Relaxed structures from a DFT study of gaseous GaMe2; name: dimethylgallium

They can include metastable forms and fragments. An ion may have rearranged or come apart. Learned potentials proposed many of the starting structures.

The neutral form of GaMe2 (2 C, 1 Ga and 6 H atoms, doublet), relaxed in ωB97X-D3(BJ):
9
pbc="F F F"
Ga -0.308 -0.981 0.266
C -1.593 0.545 0.293
H -2.597 0.261 0.605
H -1.213 1.315 0.972
H -1.643 0.981 -0.711
C 1.574 -0.604 -0.277
H 2.209 -1.49 -0.284
H 1.999 0.131 0.414
H 1.572 -0.159 -1.278

The cation of GaMe2 (2 C, 1 Ga and 6 H atoms, charge +1, singlet), relaxed in ωB97X-D3(BJ):
9
pbc="F F F"
Ga 0 0 -0.001
C -1.763 0.639 0.329
H -2.422 -0.202 0.555
H -1.751 1.327 1.178
H -2.136 1.163 -0.555
C 1.763 -0.639 -0.329
H 1.783 -1.727 -0.232
H 2.453 -0.199 0.394
H 2.073 -0.361 -1.339

The anion of GaMe2 (2 C, 1 Ga and 6 H atoms, charge -1, singlet), relaxed in ωB97X-D3(BJ):
9
pbc="F F F"
Ga -0.695 -0.328 -1.232
C -0.915 1.229 0.148
H -1.125 0.808 1.144
H 0.034 1.782 0.228
H -1.709 1.943 -0.098
C 0.881 -1.245 -0.208
H 0.553 -1.506 0.811
H 1.265 -2.153 -0.688
H 1.712 -0.53 -0.104
